Relaxed surfaces of Pt2Si (P-62m)

Miller indices refer to the conventional cell with roughly a = 6.5 Å, c = 3.6 Å. A slab's termination, or an adsorbate's site, needn't be the most stable one. Unless it was free, the lattice is the bulk crystal's, which may come from another functional.

A (10-11) slab (18 Pt and 9 Si atoms), relaxed in RPBE with the first 17 atoms held:
27
Lattice="6.5544 0 0 3.2772 6.7519 0 0 0 23.0764" pbc="T T F"
Pt 4.65 1.033 6.013
Pt 5.375 3.797 6.317
Pt 4.114 6.339 6.737
Si 6.477 6.132 6.896
Si 6.568 1.879 7.242
Pt 2.432 1.899 7.371
Si 3.281 4.249 7.471
Pt 7.534 4.308 8.045
Pt 5.305 0.16 8.569
Pt 4.741 2.97 8.934
Pt 5.305 5.779 9.298
Pt 0.907 1.649 9.784
Si 3.277 1.379 9.958
Pt 2.499 3.96 10.471
Si 6.554 3.96 10.471
Si 3.277 6.54 10.983
Pt 7.461 6.27 11.157
Pt 5.334 2.158 11.618
Pt 4.738 4.93 11.991
Pt 1.755 0.882 12.669
Pt 7.631 3.665 12.884
Si 3.327 3.715 13.527
Pt 9.079 6.097 13.533
Si 6.618 5.986 13.637
Si 6.404 1.786 13.881
Pt 4.064 1.549 14.134
Pt 5.485 4.038 14.554

A (10-11) slab with H added as an adsorbate (1 H, 18 Pt and 9 Si atoms), relaxed in RPBE with the first 17 atoms held:
28
Lattice="6.5544 0 0 3.2772 6.7519 0 0 0 23.0764" pbc="T T F"
Pt 4.65 1.033 6.013
Pt 5.375 3.797 6.317
Pt 4.114 6.339 6.737
Si 6.477 6.132 6.896
Si 6.568 1.879 7.242
Pt 2.432 1.899 7.371
Si 3.281 4.249 7.471
Pt 7.534 4.308 8.045
Pt 5.305 0.16 8.569
Pt 4.741 2.97 8.934
Pt 5.305 5.779 9.298
Pt 0.907 1.649 9.784
Si 3.277 1.379 9.958
Pt 2.499 3.96 10.471
Si 6.554 3.96 10.471
Si 3.277 6.54 10.983
Pt 7.461 6.27 11.157
Pt 5.517 2.039 11.746
Pt 4.796 5.025 11.971
Pt 7.539 3.719 12.862
Si 3.289 3.725 13.373
Si 6.648 5.998 13.518
Pt 9.116 6.115 13.488
Si 6.438 1.881 14.047
Pt 4.018 1.577 14.122
Pt 5.367 4.122 14.543
Pt 1.565 0.306 14.646
H 2.717 1.414 15.374

A (10-11) slab with H added as an adsorbate (1 H, 18 Pt and 9 Si atoms), relaxed in RPBE with the first 17 atoms held:
28
Lattice="6.5544 0 0 3.2772 6.7519 0 0 0 23.0764" pbc="T T F"
Pt 5.474 4.044 6.013
Pt 4.039 1.561 6.424
Si 6.382 1.802 6.675
Si 6.602 6.001 6.937
Si 3.313 3.731 7.043
Pt 9.064 6.111 7.037
Pt 7.614 3.68 7.697
Pt 1.724 0.899 7.884
Pt 4.741 4.949 8.569
Pt 5.305 2.14 8.934
Pt 7.461 6.27 9.42
Si 3.277 6.54 9.594
Pt 2.499 3.96 10.106
Si 6.554 3.96 10.106
Si 3.277 1.379 10.618
Pt 0.907 1.649 10.792
Pt 5.305 5.779 11.278
Pt 4.729 2.982 11.627
Pt 5.307 0.131 11.937
Pt 7.536 4.293 12.52
Pt 2.405 1.862 13.161
Si 3.297 4.169 13.202
Si 6.528 1.886 13.281
Si 6.487 6.122 13.674
Pt 4.099 6.315 13.808
Pt 5.425 3.788 14.366
Pt 4.625 1.091 14.549
H 4.78 2.652 15.532

A (10-11) slab with H added as an adsorbate (1 H, 18 Pt and 9 Si atoms), relaxed in RPBE with the first 17 atoms held:
28
Lattice="6.5544 0 0 3.2772 6.7519 0 0 0 23.0764" pbc="T T F"
Pt 4.65 1.033 6.013
Pt 5.375 3.797 6.317
Pt 4.114 6.339 6.737
Si 6.477 6.132 6.896
Si 6.568 1.879 7.242
Pt 2.432 1.899 7.371
Si 3.281 4.249 7.471
Pt 7.534 4.308 8.045
Pt 5.305 0.16 8.569
Pt 4.741 2.97 8.934
Pt 5.305 5.779 9.298
Pt 0.907 1.649 9.784
Si 3.277 1.379 9.958
Pt 2.499 3.96 10.471
Si 6.554 3.96 10.471
Si 3.277 6.54 10.983
Pt 7.461 6.27 11.157
Pt 5.28 2.173 11.644
Pt 4.798 4.947 11.995
Pt 1.505 0.876 12.79
Pt 7.507 3.689 12.866
Si 3.263 3.647 13.332
Pt 8.996 6.031 13.532
Si 6.49 5.936 13.679
Si 6.252 1.834 13.959
Pt 3.926 1.481 14.092
Pt 5.303 4.003 14.646
H 5.049 3.859 16.214

A (10-11) slab (18 Pt and 9 Si atoms), relaxed in RPBE with the first 17 atoms held:
27
Lattice="6.5544 0 0 3.2772 6.7519 0 0 0 23.0764" pbc="T T F"
Pt 5.474 4.044 6.013
Pt 4.039 1.561 6.424
Si 6.382 1.802 6.675
Si 6.602 6.001 6.937
Si 3.313 3.731 7.043
Pt 9.064 6.111 7.037
Pt 7.614 3.68 7.697
Pt 1.724 0.899 7.884
Pt 4.741 4.949 8.569
Pt 5.305 2.14 8.934
Pt 7.461 6.27 9.42
Si 3.277 6.54 9.594
Pt 2.499 3.96 10.106
Si 6.554 3.96 10.106
Si 3.277 1.379 10.618
Pt 0.907 1.649 10.792
Pt 5.305 5.779 11.278
Pt 4.72 2.938 11.644
Pt 5.431 0.026 11.868
Pt 7.532 4.264 12.527
Pt 2.453 1.806 13.179
Si 3.259 4.159 13.18
Si 6.581 1.802 13.271
Si 6.443 6.023 13.717
Pt 4.092 6.265 13.858
Pt 5.384 3.703 14.252
Pt 4.68 0.909 14.475

A (10-11) slab with CO added as an adsorbate (1 C, 1 O, 18 Pt and 9 Si atoms), relaxed in RPBE with the first 17 atoms held:
29
Lattice="6.5544 0 0 3.2772 6.7519 0 0 0 23.0764" pbc="T T F"
Pt 4.65 1.033 6.013
Pt 5.375 3.797 6.317
Pt 4.114 6.339 6.737
Si 6.477 6.132 6.896
Si 6.568 1.879 7.242
Pt 2.432 1.899 7.371
Si 3.281 4.249 7.471
Pt 7.534 4.308 8.045
Pt 5.305 0.16 8.569
Pt 4.741 2.97 8.934
Pt 5.305 5.779 9.298
Pt 0.907 1.649 9.784
Si 3.277 1.379 9.958
Pt 2.499 3.96 10.471
Si 6.554 3.96 10.471
Si 3.277 6.54 10.983
Pt 7.461 6.27 11.157
Pt 5.26 2.199 11.602
Pt 4.783 5.006 12
Pt 2.099 1.038 12.497
Si 3.214 3.433 13.048
Pt 7.386 3.624 12.951
Si 6.559 1.41 13.591
Pt 9.061 5.879 13.616
Si 6.648 6.029 13.71
Pt 4.29 1.581 14.162
Pt 5.07 4.422 14.634
C 5.108 4.32 16.512
O 5.14 4.288 17.668

A (10-11) slab with CO added as an adsorbate (1 C, 1 O, 18 Pt and 9 Si atoms), relaxed in RPBE with the first 17 atoms held:
29
Lattice="6.5544 0 0 3.2772 6.7519 0 0 0 23.0764" pbc="T T F"
Pt 5.474 4.044 6.013
Pt 4.039 1.561 6.424
Si 6.382 1.802 6.675
Si 6.602 6.001 6.937
Si 3.313 3.731 7.043
Pt 9.064 6.111 7.037
Pt 7.614 3.68 7.697
Pt 1.724 0.899 7.884
Pt 4.741 4.949 8.569
Pt 5.305 2.14 8.934
Pt 7.461 6.27 9.42
Si 3.277 6.54 9.594
Pt 2.499 3.96 10.106
Si 6.554 3.96 10.106
Si 3.277 1.379 10.618
Pt 0.907 1.649 10.792
Pt 5.305 5.779 11.278
Pt 4.736 3.002 11.63
Pt 5.034 0.234 12.074
Pt 7.581 4.25 12.526
Pt 2.484 1.772 13.153
Si 3.285 4.132 13.203
Si 6.592 1.854 13.26
Si 6.45 6.04 13.711
Pt 4.062 6.284 13.776
Pt 5.43 3.76 14.26
Pt 4.75 0.872 14.702
C 4.664 0.965 16.58
O 4.613 0.999 17.735

A (10-11) slab (18 Pt and 9 Si atoms), relaxed in RPBE with the first 17 atoms held:
27
Lattice="6.5544 0 0 3.2772 6.7519 0 0 0 23.0764" pbc="T T F"
Pt 4.65 1.033 6.013
Pt 5.375 3.797 6.317
Pt 4.114 6.339 6.737
Si 6.477 6.132 6.896
Si 6.568 1.879 7.242
Pt 2.432 1.899 7.371
Si 3.281 4.249 7.471
Pt 7.534 4.308 8.045
Pt 5.305 0.16 8.569
Pt 4.741 2.97 8.934
Pt 5.305 5.779 9.298
Pt 0.907 1.649 9.784
Si 3.277 1.379 9.958
Pt 2.499 3.96 10.471
Si 6.554 3.96 10.471
Si 3.277 6.54 10.983
Pt 7.461 6.27 11.157
Pt 5.32 2.186 11.607
Pt 4.735 5.004 11.95
Pt 2.141 0.988 12.49
Pt 7.491 3.553 13.021
Si 3.297 3.459 13.203
Si 6.612 1.371 13.615
Pt 9.094 5.845 13.67
Si 6.689 5.991 13.702
Pt 4.337 1.536 14.161
Pt 5.241 4.27 14.51

A (11-21) slab (24 Pt and 12 Si atoms), relaxed in r2SCAN with the first 18 atoms held:
36
Lattice="7.4128 0 0 -1.0667 7.3356 0 0 0 22.6565" pbc="T T F"
Si 5.466 0.606 9.52
Si -0.187 5.496 9.52
Pt 5.676 3.292 9.806
Pt 2.441 6.091 9.806
Pt 0.682 0.788 10.154
Pt 3.42 1.587 10.186
Pt 1.078 3.613 10.186
Pt 5.18 5.988 10.599
Si 3.52 4.068 10.726
Si 2.64 0.195 11.931
Si -0.187 2.64 11.931
Pt 5.268 0.789 12.217
Pt 0.023 5.327 12.217
Pt 2.441 2.822 12.565
Pt 5.18 3.621 12.597
Pt 2.838 5.647 12.597
Pt 0.594 0.686 13.01
Si 5.279 6.103 13.136
Si 5.637 3.632 7.381
Si 2.783 6.101 7.381
Pt 3.946 1.125 7.475
Pt 0.545 4.066 7.475
Pt 5.213 6.025 7.565
Pt 6.717 1.514 7.757
Pt 0.532 6.865 7.757
Si 1.723 1.991 8.095
Pt 3.375 3.901 8.124
Pt 3.118 0.314 14.435
Pt -0.138 3.131 14.435
Si 4.786 2.589 14.774
Si 1.873 5.109 14.774
Pt 5.946 0.544 15.016
Pt 4.35 5.029 15.004
Pt -0.318 5.963 15.016
Pt 2.507 2.897 15.348
Si 0.928 1.072 15.387

A (11-21) slab (24 Pt and 12 Si atoms), relaxed in r2SCAN with the first 20 atoms held:
36
Lattice="7.4128 0 0 -1.0667 7.3356 0 0 0 22.6565" pbc="T T F"
Si 5.637 3.632 6.131
Si 2.783 6.101 6.131
Pt 3.946 1.125 6.225
Pt 0.545 4.066 6.225
Pt 5.213 6.025 6.315
Pt 6.717 1.514 6.507
Pt 0.532 6.865 6.507
Si 1.723 1.991 6.845
Pt 3.375 3.901 6.874
Si 5.466 0.606 8.27
Si -0.187 5.496 8.27
Pt 5.676 3.292 8.556
Pt 2.441 6.091 8.556
Pt 0.682 0.788 8.904
Pt 3.42 1.587 8.936
Pt 1.078 3.613 8.936
Pt 5.18 5.988 9.349
Si 3.52 4.068 9.476
Si 2.64 0.195 10.681
Si -0.187 2.64 10.681
Pt 5.358 0.831 10.871
Pt 0.052 5.422 10.871
Pt 2.455 2.838 11.265
Pt 5.187 3.635 11.382
Pt 2.851 5.656 11.382
Pt 0.636 0.735 11.755
Si 5.346 6.179 11.916
Pt 3.148 0.351 13.174
Pt -0.105 3.166 13.174
Si 4.82 2.626 13.554
Si 1.905 5.148 13.554
Pt 5.965 0.573 13.761
Pt 4.379 5.062 13.752
Pt -0.291 5.985 13.761
Si 0.957 1.106 14.135
Pt 2.534 2.929 14.076

A (11-21) slab (24 Pt and 12 Si atoms), relaxed in r2SCAN with the first 20 atoms held:
36
Lattice="7.4128 0 0 -1.0667 7.3356 0 0 0 22.6565" pbc="T T F"
Si 0.928 1.072 6.02
Pt 2.507 2.897 6.058
Pt 5.946 0.544 6.39
Pt 4.35 5.029 6.402
Pt -0.318 5.963 6.39
Si 4.786 2.589 6.632
Si 1.873 5.109 6.632
Pt 3.118 0.314 6.972
Pt -0.138 3.131 6.972
Si 5.279 6.103 8.27
Pt 0.594 0.686 8.397
Pt 2.441 2.822 8.842
Pt 5.18 3.621 8.81
Pt 2.838 5.647 8.81
Pt 5.268 0.789 9.19
Pt 0.023 5.327 9.19
Si 2.64 0.195 9.476
Si -0.187 2.64 9.476
Si 3.52 4.068 10.681
Pt 5.18 5.988 10.807
Pt 3.378 1.585 11.214
Pt 1.083 3.571 11.214
Pt 0.671 0.775 11.271
Pt 5.649 3.204 11.534
Pt 2.357 6.051 11.534
Si 5.462 0.602 11.927
Si -0.19 5.491 11.927
Si 1.72 1.988 13.316
Pt 3.367 3.892 13.271
Pt 6.728 1.514 13.682
Pt 0.53 6.876 13.682
Pt 5.207 6.019 13.81
Pt 3.958 1.111 13.92
Pt 0.529 4.076 13.92
Si 5.628 3.619 13.977
Si 2.771 6.091 13.977

A (11-21) slab with H added as an adsorbate (1 H, 24 Pt and 12 Si atoms), relaxed in r2SCAN with the first 20 atoms held:
37
Lattice="7.4128 0 0 -1.0667 7.3356 0 0 0 22.6565" pbc="T T F"
Si 5.637 3.632 6.131
Si 2.783 6.101 6.131
Pt 3.946 1.125 6.225
Pt 0.545 4.066 6.225
Pt 5.213 6.025 6.315
Pt 6.717 1.514 6.507
Pt 0.532 6.865 6.507
Si 1.723 1.991 6.845
Pt 3.375 3.901 6.874
Si 5.466 0.606 8.27
Si -0.187 5.496 8.27
Pt 5.676 3.292 8.556
Pt 2.441 6.091 8.556
Pt 0.682 0.788 8.904
Pt 3.42 1.587 8.936
Pt 1.078 3.613 8.936
Pt 5.18 5.988 9.349
Si 3.52 4.068 9.476
Si 2.64 0.195 10.681
Si -0.187 2.64 10.681
Pt 5.383 0.859 10.833
Pt 0.076 5.453 10.83
Pt 2.455 2.837 11.277
Pt 5.18 3.682 11.386
Pt 2.897 5.653 11.387
Pt 0.628 0.725 11.747
Si 5.341 6.174 11.927
Pt 3.126 0.341 13.158
Pt -0.108 3.143 13.156
Si 4.757 2.561 13.472
Si 1.846 5.071 13.47
Pt 5.933 0.535 13.749
Pt -0.327 5.948 13.75
Pt 4.328 5.006 13.823
Si 0.927 1.071 14.135
Pt 2.499 2.886 14.115
H 4.466 5.155 15.381

A (11-21) slab with H added as an adsorbate (1 H, 24 Pt and 12 Si atoms), relaxed in r2SCAN with the first 20 atoms held:
37
Lattice="7.4128 0 0 -1.0667 7.3356 0 0 0 22.6565" pbc="T T F"
Si 5.637 3.632 6.131
Si 2.783 6.101 6.131
Pt 3.946 1.125 6.225
Pt 0.545 4.066 6.225
Pt 5.213 6.025 6.315
Pt 6.717 1.514 6.507
Pt 0.532 6.865 6.507
Si 1.723 1.991 6.845
Pt 3.375 3.901 6.874
Si 5.466 0.606 8.27
Si -0.187 5.496 8.27
Pt 5.676 3.292 8.556
Pt 2.441 6.091 8.556
Pt 0.682 0.788 8.904
Pt 3.42 1.587 8.936
Pt 1.078 3.613 8.936
Pt 5.18 5.988 9.349
Si 3.52 4.068 9.476
Si 2.64 0.195 10.681
Si -0.187 2.64 10.681
Pt 5.349 0.823 10.903
Pt 0.059 5.414 10.868
Pt 2.403 2.865 11.272
Pt 5.165 3.631 11.366
Pt 2.883 5.664 11.369
Pt 0.623 0.72 11.747
Si 5.358 6.146 11.91
Pt 3.166 0.428 13.144
Pt -0.24 3.05 13.24
Si 4.723 2.451 13.453
Si 2.037 5.203 13.565
Pt -0.171 5.911 13.74
Pt 4.504 4.971 13.79
Pt 6.008 0.447 13.881
Si 0.966 1.084 14.128
Pt 2.482 2.96 14.089
H 4.511 6.354 14.866

A (11-21) slab with H added as an adsorbate (1 H, 24 Pt and 12 Si atoms), relaxed in r2SCAN with the first 20 atoms held:
37
Lattice="7.4128 0 0 -1.0667 7.3356 0 0 0 22.6565" pbc="T T F"
Si 0.928 1.072 6.02
Pt 2.507 2.897 6.058
Pt 5.946 0.544 6.39
Pt 4.35 5.029 6.402
Pt -0.318 5.963 6.39
Si 4.786 2.589 6.632
Si 1.873 5.109 6.632
Pt 3.118 0.314 6.972
Pt -0.138 3.131 6.972
Si 5.279 6.103 8.27
Pt 0.594 0.686 8.397
Pt 2.441 2.822 8.842
Pt 5.18 3.621 8.81
Pt 2.838 5.647 8.81
Pt 5.268 0.789 9.19
Pt 0.023 5.327 9.19
Si 2.64 0.195 9.476
Si -0.187 2.64 9.476
Si 3.52 4.068 10.681
Pt 5.18 5.988 10.807
Pt 1.137 3.438 11.217
Pt 3.482 1.517 11.272
Pt 0.831 0.608 11.371
Si 5.772 0.869 11.572
Pt 5.636 3.319 11.584
Pt 2.322 6.025 11.569
Si -0.139 5.418 11.862
Pt 3.156 3.924 13.275
Si 1.549 1.844 13.389
Pt 6.562 1.091 13.744
Pt 0.157 3.774 13.791
Pt 0.607 6.58 13.811
Si 3.038 6.3 13.897
Pt 5.315 5.625 14.001
Pt 3.724 1.273 14.123
Si 5.283 3.141 14.089
H -0.729 6.277 14.92

A (11-21) slab (24 Pt and 12 Si atoms), relaxed in r2SCAN with the first 20 atoms held:
36
Lattice="7.4128 0 0 -1.0667 7.3356 0 0 0 22.6565" pbc="T T F"
Si 0.928 1.072 6.02
Pt 2.507 2.897 6.058
Pt 5.946 0.544 6.39
Pt 4.35 5.029 6.402
Pt -0.318 5.963 6.39
Si 4.786 2.589 6.632
Si 1.873 5.109 6.632
Pt 3.118 0.314 6.972
Pt -0.138 3.131 6.972
Si 5.279 6.103 8.27
Pt 0.594 0.686 8.397
Pt 2.441 2.822 8.842
Pt 5.18 3.621 8.81
Pt 2.838 5.647 8.81
Pt 5.268 0.789 9.19
Pt 0.023 5.327 9.19
Si 2.64 0.195 9.476
Si -0.187 2.64 9.476
Si 3.52 4.068 10.681
Pt 5.18 5.988 10.807
Pt 1.115 3.44 11.226
Pt 0.855 0.603 11.347
Pt 3.503 1.504 11.267
Pt 2.296 6.001 11.549
Si 5.806 0.876 11.575
Pt 5.642 3.301 11.577
Si -0.183 5.403 11.961
Pt 3.168 3.897 13.27
Si 1.599 1.848 13.393
Pt 6.652 1.063 13.741
Pt 0.205 3.809 13.844
Pt 5.37 5.647 13.808
Si 3.073 6.29 13.831
Pt 0.637 6.649 13.804
Pt 3.804 1.269 14.106
Si 5.345 3.153 14.072

A (11-21) slab with CO added as an adsorbate (1 C, 1 O, 24 Pt and 12 Si atoms), relaxed in r2SCAN with the first 20 atoms held:
38
Lattice="7.4128 0 0 -1.0667 7.3356 0 0 0 22.6565" pbc="T T F"
Si 5.637 3.632 6.131
Si 2.783 6.101 6.131
Pt 3.946 1.125 6.225
Pt 0.545 4.066 6.225
Pt 5.213 6.025 6.315
Pt 6.717 1.514 6.507
Pt 0.532 6.865 6.507
Si 1.723 1.991 6.845
Pt 3.375 3.901 6.874
Si 5.466 0.606 8.27
Si -0.187 5.496 8.27
Pt 5.676 3.292 8.556
Pt 2.441 6.091 8.556
Pt 0.682 0.788 8.904
Pt 3.42 1.587 8.936
Pt 1.078 3.613 8.936
Pt 5.18 5.988 9.349
Si 3.52 4.068 9.476
Si 2.64 0.195 10.681
Si -0.187 2.64 10.681
Pt 5.393 0.872 10.835
Pt 0.091 5.459 10.828
Pt 2.405 2.923 11.287
Pt 5.188 3.691 11.437
Pt 2.948 5.677 11.417
Pt 0.642 0.727 11.753
Si 5.358 6.173 11.927
Pt 3.154 0.386 13.091
Pt -0.157 3.019 13.24
Si 1.658 4.757 13.179
Si 4.682 2.365 13.37
Pt -0.315 5.879 13.705
Pt 5.956 0.428 13.766
Pt 4.346 4.922 13.879
Si 0.948 0.974 14.168
Pt 2.494 2.812 14.171
C 4.297 5.117 15.729
O 4.292 5.252 16.863

A (11-21) slab with CO added as an adsorbate (1 C, 1 O, 24 Pt and 12 Si atoms), relaxed in r2SCAN with the first 20 atoms held:
38
Lattice="7.4128 0 0 -1.0667 7.3356 0 0 0 22.6565" pbc="T T F"
Si 5.637 3.632 6.131
Si 2.783 6.101 6.131
Pt 3.946 1.125 6.225
Pt 0.545 4.066 6.225
Pt 5.213 6.025 6.315
Pt 6.717 1.514 6.507
Pt 0.532 6.865 6.507
Si 1.723 1.991 6.845
Pt 3.375 3.901 6.874
Si 5.466 0.606 8.27
Si -0.187 5.496 8.27
Pt 5.676 3.292 8.556
Pt 2.441 6.091 8.556
Pt 0.682 0.788 8.904
Pt 3.42 1.587 8.936
Pt 1.078 3.613 8.936
Pt 5.18 5.988 9.349
Si 3.52 4.068 9.476
Si 2.64 0.195 10.681
Si -0.187 2.64 10.681
Pt 0.089 5.491 10.77
Pt 5.286 0.808 10.94
Pt 2.407 2.86 11.298
Pt 5.246 3.619 11.413
Pt 2.842 5.667 11.382
Pt 0.608 0.696 11.752
Si 5.335 6.164 11.884
Pt 0.028 2.971 13.26
Si 1.821 4.703 13.38
Si 5.068 2.725 13.685
Pt 4.336 4.996 13.704
Pt -0.283 5.826 13.663
Pt 6.007 0.536 13.951
Pt 2.746 2.602 14.037
Si 1.128 0.83 14.124
Pt 2.262 7.026 14.15
C 3.757 7.269 15.481
O 3.825 7.189 16.64

A (11-21) slab (24 Pt and 12 Si atoms), relaxed in r2SCAN with the first 20 atoms held:
36
Lattice="7.4128 0 0 -1.0667 7.3356 0 0 0 22.6565" pbc="T T F"
Si 5.637 3.632 6.131
Si 2.783 6.101 6.131
Pt 3.946 1.125 6.225
Pt 0.545 4.066 6.225
Pt 5.213 6.025 6.315
Pt 6.717 1.514 6.507
Pt 0.532 6.865 6.507
Si 1.723 1.991 6.845
Pt 3.375 3.901 6.874
Si 5.466 0.606 8.27
Si -0.187 5.496 8.27
Pt 5.676 3.292 8.556
Pt 2.441 6.091 8.556
Pt 0.682 0.788 8.904
Pt 3.42 1.587 8.936
Pt 1.078 3.613 8.936
Pt 5.18 5.988 9.349
Si 3.52 4.068 9.476
Si 2.64 0.195 10.681
Si -0.187 2.64 10.681
Pt 0.053 5.444 10.849
Pt 5.348 0.835 10.879
Pt 2.469 2.826 11.266
Pt 5.203 3.64 11.4
Pt 2.852 5.643 11.36
Pt 0.638 0.74 11.762
Si 5.339 6.191 11.914
Pt 3.138 0.254 13.197
Pt -0.028 3.182 13.161
Si 1.815 5.038 13.472
Si 4.91 2.732 13.623
Pt 4.315 5.112 13.742
Pt 5.942 0.617 13.757
Pt -0.35 5.983 13.766
Si 0.978 1.08 14.146
Pt 2.596 2.872 14.073

A (11-21) slab (24 Pt and 12 Si atoms), relaxed in HSE06+D4 with the first 20 atoms held:
36
Lattice="7.4128 0 0 -1.0667 7.3356 0 0 0 22.6565" pbc="T T F"
Si 5.637 3.632 6.131
Si 2.783 6.101 6.131
Pt 3.946 1.125 6.225
Pt 0.545 4.066 6.225
Pt 5.213 6.025 6.315
Pt 6.717 1.514 6.507
Pt 0.532 6.865 6.507
Si 1.723 1.991 6.845
Pt 3.375 3.901 6.874
Si 5.466 0.606 8.27
Si -0.187 5.496 8.27
Pt 5.676 3.292 8.556
Pt 2.441 6.091 8.556
Pt 0.682 0.788 8.904
Pt 3.42 1.587 8.936
Pt 1.078 3.613 8.936
Pt 5.18 5.988 9.349
Si 3.52 4.068 9.476
Si 2.64 0.195 10.681
Si -0.187 2.64 10.681
Pt 5.361 0.85 10.804
Pt 0.07 5.427 10.804
Pt 2.435 2.815 11.241
Pt 5.175 3.638 11.303
Pt 2.855 5.645 11.303
Pt 0.61 0.705 11.7
Si 5.322 6.152 11.861
Pt 3.116 0.287 13.096
Pt -0.165 3.125 13.096
Si 4.654 2.474 13.324
Si 1.778 4.962 13.324
Pt 5.916 0.517 13.642
Pt 4.281 4.949 13.614
Pt -0.34 5.928 13.642
Pt 2.444 2.825 14.034
Si 0.89 1.029 14.059

A (11-21) slab with H added as an adsorbate (1 H, 24 Pt and 12 Si atoms), relaxed in HSE06+D4 with the first 20 atoms held:
37
Lattice="7.4128 0 0 -1.0667 7.3356 0 0 0 22.6565" pbc="T T F"
Si 5.637 3.632 6.131
Si 2.783 6.101 6.131
Pt 3.946 1.125 6.225
Pt 0.545 4.066 6.225
Pt 5.213 6.025 6.315
Pt 6.717 1.514 6.507
Pt 0.532 6.865 6.507
Si 1.723 1.991 6.845
Pt 3.375 3.901 6.874
Si 5.466 0.606 8.27
Si -0.187 5.496 8.27
Pt 5.676 3.292 8.556
Pt 2.441 6.091 8.556
Pt 0.682 0.788 8.904
Pt 3.42 1.587 8.936
Pt 1.078 3.613 8.936
Pt 5.18 5.988 9.349
Si 3.52 4.068 9.476
Si 2.64 0.195 10.681
Si -0.187 2.64 10.681
Pt 5.37 0.878 10.788
Pt 0.096 5.441 10.788
Pt 2.44 2.821 11.254
Pt 5.171 3.687 11.305
Pt 2.905 5.648 11.305
Pt 0.601 0.694 11.687
Si 5.322 6.152 11.873
Pt 3.101 0.292 13.087
Pt -0.157 3.11 13.088
Si 4.638 2.465 13.284
Si 1.772 4.942 13.283
Pt 5.899 0.505 13.638
Pt -0.349 5.909 13.637
Pt 4.264 4.929 13.703
Si 0.885 1.022 14.048
Pt 2.443 2.823 14.069
H 4.336 5.014 15.267

A (11-21) slab with CO added as an adsorbate (1 C, 1 O, 24 Pt and 12 Si atoms), relaxed in HSE06+D4 with the first 20 atoms held:
38
Lattice="7.4128 0 0 -1.0667 7.3356 0 0 0 22.6565" pbc="T T F"
Si 5.637 3.632 6.131
Si 2.783 6.101 6.131
Pt 3.946 1.125 6.225
Pt 0.545 4.066 6.225
Pt 5.213 6.025 6.315
Pt 6.717 1.514 6.507
Pt 0.532 6.865 6.507
Si 1.723 1.991 6.845
Pt 3.375 3.901 6.874
Si 5.466 0.606 8.27
Si -0.187 5.496 8.27
Pt 5.676 3.292 8.556
Pt 2.441 6.091 8.556
Pt 0.682 0.788 8.904
Pt 3.42 1.587 8.936
Pt 1.078 3.613 8.936
Pt 5.18 5.988 9.349
Si 3.52 4.068 9.476
Si 2.64 0.195 10.681
Si -0.187 2.64 10.681
Pt 5.366 0.888 10.8
Pt 0.109 5.444 10.794
Pt 2.445 2.839 11.238
Pt 5.176 3.711 11.343
Pt 2.93 5.656 11.341
Pt 0.607 0.702 11.69
Si 5.333 6.161 11.86
Pt 3.043 0.25 13.108
Si 4.529 2.286 13.131
Pt -0.196 3.036 13.118
Si 1.611 4.79 13.111
Pt 5.868 0.44 13.63
Pt -0.396 5.862 13.624
Pt 4.258 4.904 13.755
Pt 2.417 2.787 14.04
Si 0.849 0.97 14.079
C 4.253 4.955 15.614
O 4.275 5.023 16.746
